Relaxed surfaces of Ti3B4 (Immm)

Miller indices refer to the conventional cell with roughly a = 3.0 Å, b = 3.3 Å, c = 13.7 Å. A slab's termination, or an adsorbate's site, needn't be the most stable one. Unless it was free, the lattice is the bulk crystal's, which may come from another functional.

A (001) slab (8 B and 6 Ti atoms), relaxed in r2SCAN:
14
Lattice="3.0332 0 0 0 3.2562 0 0 0 26.6426" pbc="T T F"
Ti 1.517 0 7.432
B 0 1.628 8.123
B 1.517 1.628 9.024
Ti 0 0 9.899
B 1.517 1.628 10.796
B 0 1.628 11.717
Ti 1.517 0 12.43
Ti 0 1.628 14.213
B 1.517 0 14.926
B 0 0 15.847
Ti 1.517 1.628 16.743
B 0 0 17.619
B 1.517 0 18.52
Ti 0 1.628 19.211
